Relaxed surfaces of Ag2HgSiTe3Se (Cm)

Miller indices refer to the conventional cell with roughly a = 8.9 Å, b = 8.7 Å, c = 7.5 Å, beta = 125.8°. A slab's termination, or an adsorbate's site, needn't be the most stable one. Unless it was free, the lattice is the bulk crystal's, which may come from another functional.

A (001) slab (6 Ag, 3 Hg, 3 Se, 3 Si and 9 Te atoms), relaxed in r2SCAN+rVV10 with the first 14 atoms held:
24
Lattice="6.2239 0 0 -0.1387 6.2223 0 0 0 32.556" pbc="T T F"
Se 3.121 3.035 11.566
Te 0.29 5.803 11.978
Ag 1.578 1.794 13.252
Ag 4.327 4.604 13.252
Te 3.233 0.183 14.883
Te 5.974 2.986 14.883
Hg 1.882 4.246 16.202
Si 4.839 1.355 16.47
Se 6.223 0.001 17.618
Te 3.392 2.769 18.03
Ag 1.205 1.571 19.304
Ag 4.542 4.983 19.304
Te -0.028 3.371 20.935
Te 2.714 6.175 20.935
Ag 1.759 1.421 8.496
Te 3.212 5.608 8.692
Te 0.05 3.358 8.794
Hg 5.182 1.079 10.088
Si 1.74 4.407 10.414
Hg 4.946 1.269 22.357
Si 1.581 4.557 22.536
Se 3.139 3.534 23.783
Ag 1.688 1.588 24.141
Te -0.042 5.754 24.134

A (010) slab (6 Ag, 3 Hg, 3 Se, 3 Si and 9 Te atoms), relaxed in r2SCAN+rVV10:
24
Lattice="7.4467 0 0 -2.2612 7.2326 0 0 0 27.0341" pbc="T T F"
Te 2.855 0.986 6.98
Ag 0.554 0.612 8.137
Te 2.039 4.841 8.763
Si 3.977 0.186 8.998
Se 5.937 1.28 9.328
Hg -0.321 4.333 9.882
Te 2.591 0.785 11.088
Ag 5.11 7.197 11.062
Ag 2.312 3.55 11.258
Te 5.06 4.47 11.589
Hg 3.93 0.497 13.517
Te 6.667 1.187 13.517
Si -0.878 3.715 13.517
Se 1.245 4.516 13.517
Te 5.06 4.47 15.445
Ag 2.312 3.55 15.776
Te 2.591 0.785 15.946
Ag 5.11 7.197 15.972
Hg -0.321 4.333 17.152
Se 5.937 1.28 17.706
Si 3.977 0.186 18.036
Te 2.039 4.841 18.271
Ag 0.554 0.612 18.897
Te 2.855 0.986 20.054

A (001) slab (6 Ag, 3 Hg, 3 Se, 3 Si and 9 Te atoms), relaxed in r2SCAN+rVV10 with the first 12 atoms held:
24
Lattice="6.2239 0 0 -0.1387 6.2223 0 0 0 30.9246" pbc="T T F"
Ag 1.578 1.794 11.621
Ag 4.327 4.604 11.621
Te 3.233 0.183 13.252
Te 5.974 2.986 13.252
Hg 1.882 4.246 14.571
Si 4.839 1.355 14.839
Se 6.223 0.001 15.986
Te 3.392 2.769 16.399
Ag 1.205 1.571 17.673
Ag 4.542 4.983 17.673
Te -0.028 3.371 19.304
Te 2.714 6.175 19.304
Te 0.258 3.171 7.175
Te 2.921 5.894 7.175
Hg 5.119 1.08 8.392
Si 1.717 4.407 8.799
Se 3.109 3.046 9.985
Te 0.263 5.829 10.365
Si 1.566 4.555 20.937
Ag 1.226 1.592 21.163
Ag 4.521 4.961 21.163
Hg 4.612 1.576 21.413
Se 2.802 3.347 22.477
Te 0.364 5.73 22.809

A (110) slab (12 Ag, 6 Hg, 6 Se, 6 Si and 18 Te atoms), relaxed in r2SCAN+rVV10 with the first 22 atoms held:
48
Lattice="7.4549 0 0 2.2424 11.3038 0 0 0 31.0877" pbc="T T F"
Hg 4.886 1.216 12.763
Hg 2.28 6.867 12.763
Te 6.339 3.548 13.263
Te 3.733 9.2 13.263
Ag 1.322 2.264 13.764
Ag 6.17 7.916 13.764
Te 2.615 4.674 14.48
Te 7.463 10.326 14.48
Si 5.042 4.543 15.227
Si 2.436 10.195 15.227
Se 1.097 0.832 15.923
Se 5.945 6.484 15.923
Ag 3.616 0.295 16.277
Ag 8.465 5.947 16.277
Te 4.904 2.711 16.986
Te 2.297 8.363 16.986
Hg 7.36 2.509 18.325
Hg 4.754 8.161 18.325
Te 1.358 4.842 18.826
Te 6.207 10.493 18.826
Ag 3.796 3.557 19.327
Ag 8.645 9.209 19.327
Te 8.648 8.399 7.531
Te 3.969 2.543 7.673
Hg 3.169 0.056 8.086
Te 7.841 3.667 8.598
Ag 2.697 6.744 8.903
Te 4.998 8.865 8.897
Ag 6.157 1.619 9.165
Si 7.5 8.939 9.636
Si 2.59 3.321 9.699
Ag 6.248 4.547 10.586
Se 3.662 5.134 10.553
Ag 3.447 10.3 10.632
Se 8.338 10.833 10.634
Te 2.423 1.441 11.421
Te 7.314 7.084 11.416
Te 0.178 0.362 20.139
Te 5.145 5.998 20.086
Si 2.649 0.304 20.737
Si 7.552 5.559 20.9
Ag 6.113 2.274 21.438
Se 8.799 7.517 21.386
Se 3.523 2.194 21.526
Ag 4.034 7.844 21.667
Hg 6.889 8.86 22.234
Te 7.432 4.187 22.87
Te 4.695 10.166 22.898

A (11-1) slab (12 Ag, 6 Hg, 6 Se, 6 Si and 18 Te atoms), relaxed in r2SCAN+rVV10 with the first 24 atoms held:
48
Lattice="7.4549 0 0 -2.5068 11.422 0 0 0 30.915" pbc="T T F"
Se 3.471 2.049 11.615
Se -1.51 7.76 11.615
Hg 2.28 4.768 12.705
Hg 4.754 10.479 12.705
Te -0.177 3.509 13.205
Te 2.297 9.22 13.205
Ag 3.696 0.27 13.499
Ag -1.284 5.981 13.499
Te 1.259 0.073 14.863
Te 3.733 5.784 14.863
Si -0.038 2.211 15.388
Si 2.436 7.922 15.388
Te 4.989 1.513 15.685
Te 0.008 7.224 15.685
Ag 3.385 3.552 16.518
Ag -1.596 9.263 16.518
Se 0.865 3.329 17.12
Se 3.339 9.04 17.12
Hg 4.655 0.337 18.21
Hg -0.326 6.048 18.21
Te 4.672 4.789 18.71
Te -0.309 10.5 18.71
Ag 1.09 1.55 19.004
Ag 3.564 7.261 19.004
Te 2.572 2.112 7.563
Te 4.872 7.674 7.566
Hg -0.416 9.043 8.265
Ag 4.218 10.035 8.627
Ag 1.261 4.103 8.782
Te 6.055 4.409 8.956
Te 1.559 10.368 9.409
Si 2.641 1.085 9.752
Si 5.081 6.488 9.9
Te 2.586 6.012 10.233
Te 0.211 0.435 10.323
Ag 5.94 2.552 10.924
Ag 0.979 8.088 10.983
Te 6.101 1.326 20.358
Te 1.044 7.08 20.399
Si 4.595 3.339 20.803
Si -0.255 9.257 20.934
Te 4.641 8.922 21.129
Te 2.328 2.589 21.397
Ag 0.596 4.646 21.534
Ag 2.52 10.799 21.82
Hg 5.026 6.502 22.059
Se 5.682 4.189 22.676
Se 0.41 10.017 22.882
